Relaxed structures from a DFT study of Hf on Mo's site beside a vacancy of Se in free-standing monolayer 2H-MoSe2

They can include metastable forms and reference structures, such as a clean host or a free molecule. Learned potentials proposed many of the starting structures, and made any amorphous part.

A slab (HfMo35Se71, charge +1, net moment 3 μB), relaxed in r2SCAN+rVV10:
107
Lattice="19.822 0 0 -9.911 17.1663 0 0 0 19" pbc="T T F"
Se 3.33 1.92 7.828
Se 16.491 1.921 7.829
Se -0.001 2.012 7.829
Se -1.693 4.834 7.789
Se 1.692 4.834 7.788
Se -8.156 16.145 7.77
Se 8.154 16.145 7.771
Se 6.622 1.92 7.887
Se 9.911 1.916 7.901
Se 13.199 1.921 7.887
Se 4.969 4.784 7.887
Se 8.264 4.777 7.907
Se 11.557 4.777 7.907
Se 14.852 4.783 7.887
Se -3.319 7.646 7.887
Se -0.001 7.648 7.877
Se 3.317 7.646 7.887
Se 6.613 7.634 7.904
Se 9.91 7.629 7.908
Se 13.208 7.634 7.904
Se -4.95 10.483 7.896
Se -1.653 10.495 7.893
Se 1.651 10.495 7.893
Se 4.949 10.483 7.896
Se 8.255 10.479 7.902
Se 11.565 10.479 7.902
Se -6.589 13.316 7.887
Se -3.293 13.343 7.893
Se -0.001 13.349 7.896
Se 3.291 13.343 7.893
Se 6.587 13.316 7.887
Se 9.91 13.326 7.873
Se -4.901 16.199 7.866
Se -1.638 16.213 7.895
Se 1.638 16.213 7.895
Se 4.9 16.199 7.867
Mo -1.67 2.98 9.422
Mo 1.669 2.98 9.421
Hf 9.91 17.097 9.395
Mo 3.352 -0.001 9.492
Mo 6.618 0.01 9.543
Mo 13.203 0.01 9.543
Mo 16.468 -0.002 9.492
Mo 4.947 2.866 9.53
Mo 14.874 2.866 9.531
Mo -3.297 5.728 9.536
Mo -0.001 5.69 9.488
Mo 3.296 5.728 9.535
Mo -1.657 8.582 9.543
Mo 1.655 8.582 9.543
Mo -4.946 14.305 9.541
Mo 4.944 14.305 9.541
Mo 8.255 14.28 9.52
Mo 11.566 14.28 9.52
Mo 9.91 0.008 9.558
Mo 8.259 2.866 9.56
Mo 11.561 2.866 9.56
Mo 6.605 5.728 9.56
Mo 9.91 5.728 9.569
Mo 13.216 5.728 9.561
Mo -4.956 8.583 9.56
Mo 4.955 8.583 9.56
Mo 8.261 8.581 9.567
Mo 11.56 8.581 9.567
Mo -6.595 11.428 9.557
Mo -3.302 11.44 9.557
Mo -0.001 11.442 9.554
Mo 3.301 11.44 9.557
Mo 6.594 11.428 9.557
Mo 9.91 11.442 9.553
Mo -1.648 14.304 9.555
Mo 1.647 14.304 9.555
Se 3.217 1.919 11.125
Se 16.604 1.92 11.126
Se 6.59 1.915 11.204
Se 9.91 1.912 11.22
Se 13.23 1.915 11.204
Se -1.621 4.745 11.175
Se 1.619 4.744 11.175
Se 4.942 4.766 11.197
Se 8.255 4.771 11.222
Se 11.566 4.771 11.222
Se 14.879 4.766 11.198
Se -3.297 7.624 11.207
Se -0.001 7.597 11.175
Se 3.296 7.624 11.207
Se 6.604 7.631 11.223
Se 9.91 7.631 11.23
Se 13.216 7.631 11.224
Se -4.949 10.487 11.222
Se -1.649 10.482 11.211
Se 1.648 10.482 11.211
Se 4.947 10.487 11.222
Se 8.257 10.493 11.218
Se 11.563 10.493 11.218
Se -6.608 13.349 11.194
Se -0.001 13.349 11.215
Se 6.607 13.349 11.195
Se -3.304 13.353 11.211
Se 3.303 13.353 11.211
Se 9.91 13.363 11.192
Se -8.218 16.232 11.175
Se -4.946 16.223 11.188
Se -1.652 16.217 11.211
Se 1.651 16.217 11.211
Se 4.945 16.223 11.188
Se 8.217 16.231 11.175

A slab (HfMo35Se71, charge +1, net moment 1 μB), relaxed in r2SCAN+rVV10:
107
Lattice="19.822 0 0 -9.911 17.1663 0 0 0 19" pbc="T T F"
Se -8.129 16.112 7.744
Se 8.129 16.112 7.744
Se 3.349 1.929 7.836
Se 16.474 1.929 7.836
Se -1.701 4.842 7.819
Se 1.702 4.842 7.819
Se 6.632 1.921 7.9
Se 9.911 1.915 7.921
Se 13.19 1.921 7.899
Se 4.976 4.788 7.913
Se 8.266 4.779 7.93
Se 11.557 4.779 7.93
Se 14.847 4.788 7.913
Se -3.318 7.648 7.914
Se 0 7.643 7.906
Se 3.319 7.648 7.914
Se 6.615 7.635 7.931
Se 9.911 7.628 7.935
Se 13.208 7.635 7.931
Se -4.946 10.477 7.922
Se -1.651 10.491 7.918
Se 1.651 10.491 7.918
Se 4.947 10.477 7.922
Se 8.254 10.472 7.925
Se 11.569 10.472 7.925
Se -6.578 13.3 7.899
Se -3.288 13.338 7.912
Se 0 13.344 7.917
Se 3.289 13.338 7.912
Se 6.578 13.3 7.899
Se 9.911 13.31 7.887
Se -4.893 16.197 7.876
Se -1.635 16.21 7.91
Se 1.636 16.21 7.91
Se 4.894 16.197 7.876
Se 0 1.981 7.964
Mo -1.699 2.981 9.44
Mo 1.699 2.981 9.441
Hf 9.911 16.991 9.359
Mo 3.349 0.007 9.486
Mo 16.474 0.008 9.486
Mo 4.961 2.863 9.545
Mo 14.862 2.863 9.545
Mo 0 5.683 9.518
Mo 8.246 14.27 9.524
Mo 11.577 14.27 9.524
Mo 6.622 0.011 9.556
Mo 9.911 0.004 9.575
Mo 13.201 0.01 9.556
Mo 8.262 2.866 9.58
Mo 11.561 2.866 9.58
Mo -3.298 5.735 9.565
Mo 3.299 5.735 9.565
Mo 6.61 5.73 9.586
Mo 9.911 5.725 9.594
Mo 13.213 5.73 9.586
Mo -4.956 8.581 9.588
Mo -1.657 8.58 9.571
Mo 1.658 8.58 9.571
Mo 4.957 8.581 9.588
Mo 8.262 8.58 9.594
Mo 11.561 8.58 9.594
Mo -6.592 11.423 9.579
Mo -3.3 11.439 9.581
Mo 0 11.439 9.578
Mo 3.301 11.438 9.58
Mo 6.593 11.423 9.579
Mo 9.911 11.435 9.572
Mo -4.944 14.302 9.555
Mo -1.647 14.303 9.574
Mo 1.648 14.303 9.574
Mo 4.945 14.302 9.555
Se 3.228 1.921 11.144
Se 16.594 1.921 11.144
Se 6.596 1.911 11.223
Se 9.911 1.908 11.239
Se 13.227 1.911 11.223
Se -1.628 4.744 11.199
Se 1.629 4.744 11.199
Se 4.948 4.76 11.22
Se 8.257 4.768 11.247
Se 11.566 4.768 11.247
Se 14.874 4.76 11.219
Se -3.298 7.625 11.238
Se 0 7.591 11.201
Se 3.299 7.625 11.238
Se -4.947 10.487 11.247
Se -1.648 10.482 11.237
Se 1.649 10.482 11.237
Se 4.948 10.487 11.247
Se 8.259 10.494 11.242
Se 11.564 10.494 11.242
Se -6.606 13.35 11.212
Se 0 13.35 11.235
Se -3.305 13.356 11.23
Se 3.305 13.356 11.23
Se 6.607 13.35 11.211
Se 9.911 13.367 11.198
Se -8.217 16.23 11.175
Se -4.955 16.231 11.191
Se -1.654 16.217 11.228
Se 1.654 16.216 11.228
Se 4.956 16.231 11.191
Se 8.217 16.23 11.176
Se 6.607 7.63 11.252
Se 9.911 7.629 11.256
Se 13.216 7.63 11.252

A slab (HfMo35Se71, charge +1, net moment 5 μB), relaxed in r2SCAN+rVV10:
107
Lattice="19.822 0 0 -9.911 17.1663 0 0 0 19" pbc="T T F"
Se 3.384 1.881 7.785
Se 16.438 1.882 7.787
Se -0.001 2.025 7.834
Se -1.68 4.872 7.767
Se 1.678 4.872 7.767
Se -8.182 16.15 7.838
Se 8.181 16.15 7.839
Se 6.638 1.911 7.882
Se 9.911 1.91 7.897
Se 13.184 1.911 7.884
Se 4.977 4.784 7.872
Se 8.269 4.775 7.901
Se 11.553 4.775 7.901
Se 14.844 4.784 7.873
Se 6.615 7.638 7.903
Se 9.911 7.635 7.913
Se 13.206 7.638 7.904
Se -3.322 7.66 7.881
Se 0 7.67 7.868
Se 3.321 7.66 7.88
Se -4.955 10.49 7.907
Se -1.652 10.502 7.896
Se 1.652 10.502 7.896
Se 4.954 10.491 7.907
Se 8.261 10.487 7.918
Se 11.56 10.487 7.918
Se -6.582 13.316 7.896
Se -3.291 13.342 7.904
Se 3.291 13.342 7.904
Se 6.581 13.317 7.896
Se 9.91 13.348 7.916
Se 0 13.35 7.9
Se -4.897 16.188 7.872
Se -1.634 16.207 7.894
Se 1.634 16.207 7.895
Se 4.897 16.189 7.874
Mo 1.776 2.956 9.358
Mo 18.045 2.957 9.36
Hf 0 0.027 9.474
Mo 6.627 0.001 9.544
Mo 13.194 0.001 9.545
Mo 4.954 2.857 9.514
Mo 14.868 2.858 9.515
Mo -3.302 5.733 9.511
Mo -0.001 5.729 9.482
Mo 3.301 5.733 9.51
Mo -1.656 8.588 9.542
Mo 1.655 8.588 9.542
Mo -6.539 17.163 9.508
Mo 6.54 17.164 9.509
Mo 9.911 0.005 9.559
Mo 8.265 2.863 9.557
Mo 11.556 2.864 9.557
Mo 6.61 5.726 9.552
Mo 9.911 5.727 9.567
Mo 13.211 5.726 9.553
Mo -4.959 8.586 9.561
Mo 4.958 8.585 9.561
Mo 8.258 8.582 9.573
Mo 11.563 8.582 9.573
Mo -6.6 11.435 9.572
Mo -3.299 11.439 9.565
Mo 0 11.445 9.56
Mo 3.298 11.439 9.565
Mo 6.6 11.435 9.572
Mo 9.911 11.447 9.575
Mo -8.214 14.266 9.557
Mo -4.945 14.301 9.556
Mo -1.645 14.305 9.561
Mo 1.644 14.305 9.562
Mo 4.944 14.301 9.556
Mo 8.214 14.266 9.557
Se 3.238 1.912 11.139
Se 16.584 1.912 11.141
Se -1.628 4.723 11.134
Se 1.627 4.721 11.132
Se 6.593 1.916 11.197
Se 9.91 1.911 11.221
Se 13.229 1.916 11.198
Se 4.937 4.763 11.179
Se 8.255 4.769 11.218
Se 11.566 4.769 11.219
Se 14.884 4.763 11.181
Se -3.296 7.614 11.2
Se 0 7.609 11.178
Se 3.296 7.613 11.199
Se 6.601 7.622 11.224
Se 9.91 7.627 11.232
Se 13.22 7.623 11.224
Se -4.946 10.482 11.229
Se -1.647 10.48 11.218
Se 1.646 10.48 11.218
Se 4.945 10.482 11.228
Se 8.257 10.488 11.233
Se 11.564 10.488 11.233
Se -6.583 13.339 11.23
Se -3.296 13.35 11.22
Se 0 13.349 11.223
Se 3.295 13.35 11.22
Se 6.582 13.339 11.23
Se 9.911 13.37 11.213
Se -8.199 16.227 11.199
Se -4.929 16.22 11.2
Se -1.647 16.217 11.217
Se 1.646 16.217 11.218
Se 4.929 16.22 11.201
Se 8.2 16.228 11.2

A slab (HfMo35Se71, charge +1, net moment 1 μB), relaxed in HSE06:
107
Lattice="19.6876 0 0 -9.8438 17.05 0 0 0 19" pbc="T T F"
Se 3.319 1.925 7.841
Se 16.373 1.899 7.83
Se 0.001 2.016 7.783
Se -1.678 4.815 7.776
Se 1.69 4.771 7.816
Se -8.117 16.021 7.802
Se 8.112 16.034 7.826
Se 6.579 1.907 7.902
Se 9.841 1.904 7.913
Se 13.107 1.906 7.894
Se 8.21 4.745 7.917
Se 11.479 4.744 7.916
Se 4.94 4.752 7.902
Se 14.751 4.752 7.889
Se -3.294 7.597 7.893
Se 0.006 7.595 7.88
Se 3.296 7.592 7.892
Se 6.57 7.58 7.915
Se 9.844 7.579 7.923
Se 13.119 7.583 7.911
Se -4.917 10.413 7.912
Se -1.64 10.425 7.898
Se 1.64 10.424 7.898
Se 4.917 10.408 7.91
Se 8.203 10.41 7.915
Se 11.487 10.41 7.915
Se -6.52 13.219 7.884
Se 6.521 13.215 7.877
Se -3.27 13.26 7.905
Se -0.003 13.261 7.904
Se 3.265 13.252 7.903
Se 9.848 13.255 7.92
Se -4.889 16.107 7.892
Se -1.631 16.106 7.901
Se 1.621 16.104 7.9
Se 4.859 16.083 7.866
Hf 0.044 0.03 9.433
Mo 1.661 2.903 9.435
Mo -1.655 2.972 9.392
Mo 3.3 0.042 9.504
Mo 6.579 0.007 9.55
Mo 13.112 0.004 9.542
Mo 4.922 2.852 9.541
Mo 14.776 2.851 9.524
Mo -0.001 5.649 9.482
Mo -3.272 5.686 9.527
Mo 3.278 5.697 9.539
Mo -1.641 8.524 9.54
Mo 1.648 8.523 9.541
Mo -8.126 14.16 9.541
Mo -4.917 14.206 9.549
Mo 4.914 14.205 9.544
Mo 8.125 14.152 9.536
Mo 6.487 17.042 9.495
Mo 9.841 0.006 9.56
Mo 11.485 2.846 9.562
Mo 8.204 2.851 9.566
Mo 6.568 5.691 9.566
Mo 9.845 5.687 9.573
Mo 13.129 5.689 9.56
Mo 4.922 8.519 9.562
Mo 8.201 8.526 9.572
Mo 11.489 8.525 9.572
Mo 14.765 8.521 9.561
Mo -6.555 11.358 9.565
Mo -3.274 11.365 9.559
Mo 0 11.364 9.553
Mo 3.275 11.361 9.557
Mo 6.553 11.358 9.562
Mo 9.845 11.359 9.564
Mo -1.637 14.213 9.557
Mo 1.633 14.211 9.555
Se 3.211 1.921 11.145
Se 16.503 1.905 11.109
Se 6.553 1.9 11.205
Se 9.845 1.899 11.215
Se 13.147 1.902 11.194
Se -1.603 4.707 11.16
Se 1.615 4.701 11.151
Se 4.913 4.741 11.197
Se 8.203 4.74 11.222
Se 11.492 4.737 11.217
Se 14.784 4.733 11.189
Se 0.003 7.539 11.162
Se -3.269 7.567 11.196
Se 3.272 7.573 11.204
Se 6.559 7.578 11.222
Se 9.845 7.579 11.224
Se 13.132 7.575 11.22
Se -4.91 10.412 11.214
Se -1.634 10.408 11.204
Se 1.635 10.409 11.204
Se 4.911 10.411 11.213
Se 8.201 10.422 11.22
Se 11.487 10.42 11.221
Se -6.529 13.246 11.222
Se 6.53 13.245 11.22
Se -3.276 13.266 11.206
Se -0.001 13.258 11.207
Se 3.274 13.261 11.202
Se 9.846 13.283 11.176
Se -8.155 16.1 11.194
Se -4.927 16.13 11.179
Se -1.641 16.107 11.211
Se 1.637 16.107 11.206
Se 4.9 16.11 11.189
Se 8.148 16.109 11.159

A slab (HfMo35Se71, charge +1, net moment 3 μB), relaxed in HSE06:
107
Lattice="19.6876 0 0 -9.8438 17.05 0 0 0 19" pbc="T T F"
Se 3.311 1.903 7.846
Se 16.376 1.903 7.847
Se 0 2.004 7.839
Se -1.684 4.806 7.793
Se 1.683 4.806 7.793
Se -8.083 16.029 7.774
Se 8.083 16.03 7.775
Se 6.58 1.907 7.899
Se 9.844 1.902 7.912
Se 13.107 1.907 7.899
Se 8.208 4.744 7.918
Se 11.479 4.744 7.918
Se 4.936 4.753 7.896
Se 14.75 4.753 7.896
Se -3.297 7.596 7.898
Se 0 7.598 7.887
Se 3.296 7.596 7.898
Se 6.569 7.583 7.914
Se 9.844 7.577 7.918
Se 13.118 7.583 7.914
Se -4.916 10.412 7.907
Se -1.64 10.424 7.903
Se 1.64 10.424 7.903
Se 4.915 10.411 7.907
Se 8.199 10.407 7.913
Se 11.488 10.407 7.913
Se -6.542 13.224 7.896
Se 6.541 13.224 7.896
Se 9.844 13.234 7.883
Se -3.269 13.251 7.905
Se 0 13.259 7.907
Se 3.268 13.251 7.905
Se -4.858 16.085 7.874
Se -1.625 16.102 7.906
Se 1.625 16.102 7.906
Se 4.858 16.085 7.874
Mo -1.659 2.978 9.425
Mo 1.658 2.978 9.424
Hf 9.845 16.957 9.402
Mo 6.576 0.007 9.548
Mo 13.112 0.007 9.548
Mo 4.918 2.851 9.534
Mo 14.769 2.852 9.534
Mo -3.274 5.69 9.538
Mo 0 5.651 9.492
Mo 3.273 5.689 9.538
Mo -1.646 8.524 9.546
Mo 1.645 8.524 9.546
Mo -4.911 14.208 9.546
Mo 4.91 14.209 9.546
Mo 8.199 14.175 9.523
Mo 11.488 14.175 9.523
Mo -6.497 17.038 9.499
Mo 6.496 17.039 9.499
Mo 9.844 0.008 9.563
Mo 8.204 2.847 9.564
Mo 11.483 2.847 9.564
Mo 6.56 5.69 9.564
Mo 9.843 5.689 9.572
Mo 13.127 5.69 9.564
Mo -4.923 8.525 9.563
Mo 4.922 8.525 9.563
Mo 8.204 8.522 9.57
Mo 11.483 8.522 9.57
Mo -6.549 11.35 9.56
Mo -3.278 11.361 9.56
Mo 0 11.364 9.558
Mo 3.278 11.361 9.56
Mo 6.549 11.35 9.56
Mo 9.844 11.363 9.555
Mo -1.636 14.207 9.56
Mo 1.636 14.207 9.56
Se 3.202 1.904 11.119
Se 16.485 1.904 11.119
Se 6.547 1.903 11.201
Se 9.844 1.899 11.218
Se 13.14 1.903 11.201
Se -1.61 4.72 11.178
Se 1.61 4.72 11.178
Se 4.909 4.735 11.196
Se 8.199 4.739 11.219
Se 11.488 4.74 11.219
Se 14.778 4.736 11.196
Se 0 7.546 11.17
Se -3.275 7.574 11.203
Se 3.275 7.573 11.203
Se 6.56 7.579 11.22
Se 9.844 7.58 11.226
Se 13.127 7.579 11.22
Se -4.915 10.415 11.218
Se -1.637 10.41 11.208
Se 1.637 10.41 11.208
Se 4.914 10.415 11.218
Se 8.202 10.421 11.213
Se 11.485 10.421 11.213
Se -6.563 13.257 11.192
Se -3.281 13.26 11.207
Se 0 13.257 11.212
Se 3.281 13.26 11.208
Se 6.562 13.257 11.193
Se 9.844 13.27 11.187
Se -8.146 16.111 11.182
Se -4.903 16.109 11.191
Se -1.639 16.106 11.21
Se 1.638 16.106 11.21
Se 4.903 16.109 11.192
Se 8.147 16.111 11.181

A slab (HfMo35Se71, charge +1, net moment 1 μB), relaxed in HSE06:
107
Lattice="19.6876 0 0 -9.8438 17.05 0 0 0 19" pbc="T T F"
Se 3.32 1.911 7.849
Se 16.367 1.911 7.849
Se -1.689 4.81 7.81
Se 1.688 4.81 7.809
Se -8.074 16.01 7.762
Se 8.075 16.011 7.764
Se 6.584 1.907 7.902
Se 9.844 1.902 7.92
Se 13.103 1.907 7.902
Se -0.001 1.982 7.919
Se 8.209 4.746 7.928
Se 11.478 4.745 7.928
Se 4.94 4.753 7.909
Se 14.747 4.754 7.909
Se -3.297 7.597 7.909
Se 0 7.596 7.899
Se 3.297 7.597 7.909
Se 6.569 7.582 7.926
Se 9.844 7.576 7.931
Se 13.118 7.582 7.926
Se -4.915 10.408 7.918
Se -1.64 10.423 7.913
Se 1.64 10.423 7.913
Se 4.914 10.408 7.918
Se 8.198 10.402 7.924
Se 11.489 10.402 7.924
Se -6.538 13.216 7.902
Se -3.269 13.25 7.912
Se 3.269 13.25 7.912
Se 6.537 13.216 7.902
Se 9.844 13.223 7.892
Se 0 13.257 7.915
Se -4.859 16.086 7.878
Se -1.624 16.101 7.911
Se 1.625 16.101 7.911
Se 4.859 16.086 7.878
Mo -1.675 2.976 9.432
Mo 1.673 2.976 9.432
Hf 9.846 16.895 9.395
Mo 4.926 2.847 9.539
Mo 14.761 2.848 9.54
Mo 0 5.648 9.505
Mo 8.193 14.169 9.527
Mo 11.494 14.17 9.527
Mo -6.504 17.046 9.495
Mo 6.504 17.047 9.495
Mo 6.577 0.008 9.552
Mo 9.844 0.005 9.568
Mo 13.111 0.008 9.552
Mo 8.204 2.846 9.572
Mo 11.483 2.846 9.572
Mo -3.274 5.694 9.552
Mo 3.273 5.694 9.552
Mo 6.563 5.691 9.575
Mo 9.844 5.686 9.583
Mo 13.124 5.691 9.575
Mo -1.647 8.524 9.557
Mo 1.646 8.524 9.557
Mo 4.923 8.523 9.576
Mo 8.204 8.52 9.583
Mo 11.483 8.52 9.583
Mo 14.764 8.523 9.576
Mo -6.548 11.347 9.571
Mo 6.548 11.347 9.571
Mo -3.278 11.361 9.57
Mo 0 11.363 9.567
Mo 3.278 11.361 9.57
Mo 9.844 11.357 9.566
Mo -4.911 14.208 9.551
Mo -1.636 14.206 9.566
Mo 1.636 14.206 9.566
Mo 4.911 14.208 9.552
Se 3.203 1.91 11.128
Se 16.483 1.911 11.128
Se 6.55 1.899 11.209
Se 9.844 1.897 11.224
Se 13.137 1.899 11.209
Se -1.614 4.721 11.186
Se 1.614 4.721 11.186
Se 4.912 4.732 11.204
Se 8.2 4.737 11.229
Se 11.487 4.737 11.229
Se 14.775 4.732 11.204
Se 0 7.544 11.18
Se -3.276 7.575 11.217
Se 3.275 7.575 11.217
Se 6.56 7.578 11.233
Se 9.844 7.577 11.238
Se 13.127 7.578 11.234
Se -4.913 10.415 11.229
Se -1.637 10.411 11.218
Se 1.637 10.411 11.218
Se 4.913 10.415 11.229
Se 8.201 10.42 11.226
Se 11.486 10.42 11.226
Se -6.56 13.256 11.201
Se -3.281 13.263 11.215
Se 0 13.258 11.219
Se 3.281 13.263 11.215
Se 6.56 13.256 11.201
Se 9.844 13.269 11.19
Se -8.144 16.107 11.189
Se -4.911 16.115 11.19
Se -1.64 16.106 11.215
Se 1.64 16.106 11.215
Se 4.911 16.115 11.19
Se 8.145 16.108 11.188

A slab (HfMo35Se71, charge +1, net moment 5 μB), relaxed in HSE06:
107
Lattice="19.6876 0 0 -9.8438 17.05 0 0 0 19" pbc="T T F"
Se 3.363 1.866 7.8
Se 16.324 1.866 7.801
Se 0 2.018 7.824
Se -1.672 4.851 7.763
Se 1.671 4.851 7.763
Se -8.112 16.028 7.845
Se 8.112 16.028 7.845
Se 6.595 1.897 7.891
Se 9.844 1.897 7.906
Se 13.092 1.897 7.891
Se 8.213 4.742 7.91
Se 11.474 4.742 7.91
Se 4.945 4.754 7.879
Se 14.743 4.754 7.879
Se -3.299 7.612 7.888
Se 0 7.619 7.879
Se 3.299 7.613 7.888
Se 6.572 7.586 7.912
Se 9.844 7.581 7.924
Se 13.116 7.586 7.912
Se -4.92 10.417 7.919
Se -1.64 10.433 7.906
Se 1.64 10.433 7.905
Se 4.92 10.417 7.919
Se 8.204 10.413 7.927
Se 11.484 10.413 7.927
Se -6.526 13.218 7.896
Se 6.526 13.218 7.896
Se -3.266 13.251 7.916
Se 0 13.26 7.912
Se 3.266 13.251 7.916
Se 9.844 13.255 7.937
Se -4.858 16.074 7.879
Se -1.622 16.097 7.905
Se 1.622 16.098 7.905
Se 4.858 16.074 7.879
Mo 1.754 2.961 9.353
Mo 17.933 2.961 9.354
Hf 0 0.024 9.474
Mo 4.925 2.843 9.513
Mo 14.762 2.843 9.514
Mo -3.28 5.698 9.51
Mo 0 5.684 9.48
Mo 3.28 5.698 9.509
Mo -1.645 8.533 9.544
Mo 1.645 8.533 9.543
Mo -6.478 17.041 9.512
Mo -3.262 17.048 9.548
Mo 3.262 17.048 9.548
Mo 6.477 17.041 9.512
Mo 9.844 0.006 9.562
Mo 8.21 2.843 9.558
Mo 11.478 2.843 9.559
Mo 6.565 5.687 9.553
Mo 9.844 5.685 9.569
Mo 13.123 5.687 9.554
Mo 4.926 8.524 9.563
Mo 8.201 8.523 9.576
Mo 11.487 8.523 9.576
Mo 14.762 8.524 9.564
Mo -6.555 11.36 9.576
Mo -3.275 11.362 9.569
Mo 0 11.368 9.564
Mo 3.275 11.362 9.569
Mo 6.555 11.36 9.576
Mo 9.844 11.359 9.579
Mo -8.129 14.152 9.56
Mo -4.913 14.202 9.56
Mo -1.632 14.21 9.566
Mo 1.632 14.21 9.566
Mo 4.913 14.202 9.56
Mo 8.129 14.152 9.56
Se 3.215 1.902 11.124
Se 16.472 1.902 11.124
Se -1.62 4.697 11.132
Se 1.62 4.697 11.131
Se 6.548 1.904 11.192
Se 9.844 1.899 11.216
Se 13.139 1.904 11.192
Se 4.902 4.732 11.173
Se 8.198 4.736 11.213
Se 11.489 4.736 11.213
Se 14.785 4.732 11.174
Se -3.273 7.563 11.195
Se 0 7.553 11.169
Se 3.273 7.563 11.194
Se 6.557 7.568 11.22
Se 9.844 7.573 11.226
Se 13.13 7.568 11.22
Se -4.912 10.408 11.223
Se -1.635 10.409 11.215
Se 1.635 10.409 11.215
Se 4.911 10.408 11.223
Se 8.2 10.413 11.231
Se 11.487 10.413 11.231
Se -6.528 13.241 11.237
Se 6.527 13.241 11.237
Se -3.271 13.259 11.216
Se 0 13.259 11.22
Se 3.271 13.259 11.216
Se 9.844 13.278 11.198
Se -8.13 16.103 11.197
Se -4.89 16.108 11.202
Se -1.635 16.109 11.214
Se 1.634 16.108 11.214
Se 4.89 16.108 11.202
Se 8.131 16.103 11.197

A slab (HfMo35Se71, charge +1, net moment 1 μB), relaxed in HSE06:
107
Lattice="19.6876 0 0 -9.8438 17.05 0 0 0 19" pbc="T T F"
Se 3.315 1.897 7.848
Se -1.689 4.804 7.809
Se 1.676 4.812 7.793
Se -8.075 16.023 7.767
Se 8.086 16.026 7.772
Se 6.581 1.905 7.902
Se 9.843 1.903 7.918
Se 13.104 1.908 7.901
Se 16.373 1.913 7.853
Se -0.01 1.996 7.852
Se 8.206 4.744 7.923
Se 11.476 4.746 7.925
Se 4.935 4.751 7.901
Se 14.746 4.753 7.905
Se -3.297 7.594 7.906
Se -0.002 7.599 7.894
Se 3.295 7.598 7.903
Se 6.567 7.582 7.921
Se 9.841 7.577 7.926
Se 13.116 7.583 7.922
Se -4.914 10.408 7.914
Se -1.639 10.423 7.91
Se 1.642 10.425 7.91
Se 4.916 10.412 7.914
Se 8.197 10.406 7.919
Se 11.488 10.405 7.919
Se -6.538 13.219 7.899
Se -3.265 13.248 7.91
Se 6.543 13.225 7.903
Se 9.844 13.23 7.888
Se 0.003 13.258 7.913
Se 3.272 13.253 7.91
Se -4.854 16.08 7.876
Se -1.623 16.101 7.91
Se 1.627 16.103 7.911
Se 4.862 16.089 7.877
Mo -1.664 2.973 9.433
Mo 1.663 2.978 9.42
Hf 9.856 16.944 9.394
Mo 4.917 2.848 9.536
Mo 14.76 2.85 9.54
Mo -0.002 5.652 9.499
Mo 3.27 5.689 9.54
Mo -4.908 14.205 9.549
Mo 8.204 14.179 9.526
Mo 11.491 14.171 9.525
Mo -6.496 17.034 9.501
Mo 6.505 17.045 9.497
Mo 6.577 0.004 9.552
Mo 9.844 0.007 9.567
Mo 13.114 0.011 9.552
Mo 8.203 2.846 9.569
Mo 11.482 2.847 9.57
Mo -3.276 5.691 9.55
Mo 6.557 5.688 9.568
Mo 9.84 5.688 9.579
Mo 13.123 5.692 9.572
Mo -1.646 8.524 9.554
Mo 1.645 8.525 9.552
Mo 4.921 8.525 9.57
Mo 8.203 8.522 9.577
Mo 11.481 8.522 9.577
Mo 14.763 8.523 9.571
Mo -6.548 11.348 9.565
Mo -3.277 11.359 9.567
Mo 0.001 11.364 9.564
Mo 3.28 11.363 9.567
Mo 6.549 11.351 9.568
Mo 9.842 11.361 9.561
Mo -1.634 14.206 9.564
Mo 1.639 14.207 9.565
Mo 4.913 14.213 9.551
Se 3.198 1.898 11.122
Se 16.484 1.914 11.126
Se 6.544 1.901 11.206
Se 9.842 1.899 11.222
Se 13.136 1.901 11.208
Se -1.613 4.724 11.183
Se 1.607 4.713 11.181
Se 4.904 4.732 11.198
Se 8.195 4.738 11.225
Se 11.484 4.74 11.225
Se 14.771 4.734 11.204
Se 0 7.546 11.177
Se -3.276 7.575 11.212
Se 3.273 7.57 11.208
Se 6.558 7.577 11.226
Se 9.841 7.579 11.233
Se 13.124 7.58 11.229
Se -4.914 10.415 11.225
Se -1.636 10.411 11.215
Se 1.639 10.411 11.214
Se 4.915 10.416 11.225
Se 8.201 10.421 11.221
Se 11.485 10.422 11.22
Se -6.561 13.255 11.196
Se -3.279 13.259 11.213
Se 0.002 13.258 11.218
Se 3.284 13.263 11.214
Se 6.566 13.262 11.198
Se 9.846 13.27 11.19
Se -8.145 16.104 11.184
Se -4.902 16.105 11.195
Se -1.638 16.105 11.214
Se 1.642 16.107 11.213
Se 4.911 16.117 11.193
Se 8.157 16.125 11.182
